Relaxed surfaces of TaMo2Ti2 (I4/mmm)

Miller indices refer to the conventional cell with roughly a = 3.2 Å, c = 16.0 Å. A slab's termination, or an adsorbate's site, needn't be the most stable one. Unless it was free, the lattice is the bulk crystal's, which may come from another functional.

A (110) slab (8 Mo, 4 Ta and 8 Ti atoms), relaxed in r2SCAN:
20
Lattice="4.5449 0 0 -2.2724 8.0166 0 0 0 21.7173" pbc="T T F"
Mo 2.272 1.569 7.5
Mo 0 6.447 7.5
Ta 0 0 7.583
Ti 0 3.04 7.586
Ti 2.272 4.977 7.586
Ti 2.272 3.095 9.626
Ti 0 4.921 9.626
Ta 2.272 0 9.723
Mo 0 1.631 9.729
Mo 2.272 6.385 9.729
Ta 0 0 11.995
Mo 2.272 1.631 11.988
Mo 0 6.385 11.988
Ti 0 3.095 12.092
Ti 2.272 4.921 12.092
Ta 2.272 0 14.134
Ti 2.272 3.04 14.131
Ti 0 4.977 14.131
Mo 0 1.569 14.217
Mo 2.272 6.447 14.217

A (110) slab with N added as an adsorbate (16 Mo, 1 N, 8 Ta and 16 Ti atoms), relaxed in r2SCAN with the first 20 atoms held:
41
Lattice="2.2724 8.0166 0 -9.0898 0 0 0 0 21.7173" pbc="T T F"
Ta -4.545 0 6.333
Ta 0 0 6.333
Mo -6.817 1.569 6.25
Mo -2.272 1.569 6.25
Ti -4.545 3.04 6.336
Ti 0 3.04 6.336
Ti -6.817 4.977 6.336
Ti -2.272 4.977 6.336
Mo -4.545 6.447 6.25
Mo 0 6.447 6.25
Ti -6.817 3.095 8.375
Ti -2.272 3.095 8.375
Ti -4.545 4.921 8.375
Ti 0 4.921 8.375
Ta -6.817 0 8.473
Ta -2.272 0 8.473
Mo -4.545 1.631 8.479
Mo 0 1.631 8.479
Mo -6.817 6.385 8.479
Mo -2.272 6.385 8.479
Ta -0.002 0.054 10.706
Mo -6.811 1.619 10.718
Mo -2.285 1.642 10.721
Ta -2.268 7.997 10.725
Ti -4.557 3.092 10.797
Ti -0.008 3.102 10.812
Ti -2.27 4.936 10.844
Mo -4.551 6.378 10.758
Mo 0.013 6.388 10.762
Ti -6.815 4.936 10.885
Ta -2.362 0.024 12.882
Ti -2.303 3.089 12.869
Ti -4.676 4.921 12.906
Ti 0.139 4.948 12.91
Ta -4.434 7.986 12.876
Mo -4.517 1.568 12.954
Mo -0.069 1.591 12.96
Ti -6.816 2.896 12.986
Mo -2.253 6.393 13.012
N -6.814 4.816 13.126
Mo -6.81 6.784 13.053

A (110) slab with O added as an adsorbate (16 Mo, 1 O, 8 Ta and 16 Ti atoms), relaxed in r2SCAN with the first 20 atoms held:
41
Lattice="2.2724 8.0166 0 -9.0898 0 0 0 0 21.7173" pbc="T T F"
Ta -4.545 0 6.333
Ta 0 0 6.333
Mo -6.817 1.569 6.25
Mo -2.272 1.569 6.25
Ti -4.545 3.04 6.336
Ti 0 3.04 6.336
Ti -6.817 4.977 6.336
Ti -2.272 4.977 6.336
Mo -4.545 6.447 6.25
Mo 0 6.447 6.25
Ti -6.817 3.095 8.375
Ti -2.272 3.095 8.375
Ti -4.545 4.921 8.375
Ti 0 4.921 8.375
Ta -6.817 0 8.473
Ta -2.272 0 8.473
Mo -4.545 1.631 8.479
Mo 0 1.631 8.479
Mo -6.817 6.385 8.479
Mo -2.272 6.385 8.479
Ta -0.002 0.06 10.713
Mo -6.814 1.624 10.716
Mo -2.284 1.647 10.725
Ta -2.27 7.999 10.728
Ti -4.549 3.089 10.803
Ti -0.013 3.118 10.807
Ti -2.273 4.93 10.84
Mo -4.55 6.371 10.751
Mo 0.011 6.384 10.757
Ti -6.816 4.933 10.883
Ta -2.339 0.025 12.879
Ti -2.3 3.108 12.869
Ti -4.642 4.937 12.894
Ti 0.098 4.959 12.9
Ta -4.46 7.981 12.876
Mo -4.527 1.558 12.951
Mo -0.067 1.626 12.976
Ti -6.828 2.865 12.969
Mo -2.255 6.387 13.01
Mo -6.81 6.789 12.995
O -6.814 4.761 13.173

A (110) slab with O added as an adsorbate (16 Mo, 1 O, 8 Ta and 16 Ti atoms), relaxed in r2SCAN with the first 20 atoms held:
41
Lattice="2.2724 8.0166 0 -9.0898 0 0 0 0 21.7173" pbc="T T F"
Ta -4.545 0 6.333
Ta 0 0 6.333
Mo -6.817 1.569 6.25
Mo -2.272 1.569 6.25
Ti -4.545 3.04 6.336
Ti 0 3.04 6.336
Ti -6.817 4.977 6.336
Ti -2.272 4.977 6.336
Mo -4.545 6.447 6.25
Mo 0 6.447 6.25
Ti -6.817 3.095 8.375
Ti -2.272 3.095 8.375
Ti -4.545 4.921 8.375
Ti 0 4.921 8.375
Ta -6.817 0 8.473
Ta -2.272 0 8.473
Mo -4.545 1.631 8.479
Mo 0 1.631 8.479
Mo -6.817 6.385 8.479
Mo -2.272 6.385 8.479
Ta -9.073 0.006 10.734
Ta -4.55 0 10.737
Mo -2.279 1.609 10.733
Mo -6.821 1.665 10.734
Mo -4.547 6.405 10.746
Mo -0.002 6.35 10.748
Ti -4.558 3.084 10.829
Ti -6.822 4.937 10.777
Ti -2.297 4.91 10.85
Ti -0.01 3.091 10.87
Ta 0.014 7.948 12.839
Ta -6.8 0.038 12.894
Ti -2.321 2.986 12.877
Ti -4.481 4.98 12.863
Mo -0.003 1.493 12.952
Mo -4.565 1.57 12.963
Ti -6.922 3.158 13.019
Mo -6.811 6.338 13.012
Mo -2.318 6.472 12.981
Ti -0.111 4.914 13.053
O -7.532 4.701 14.013
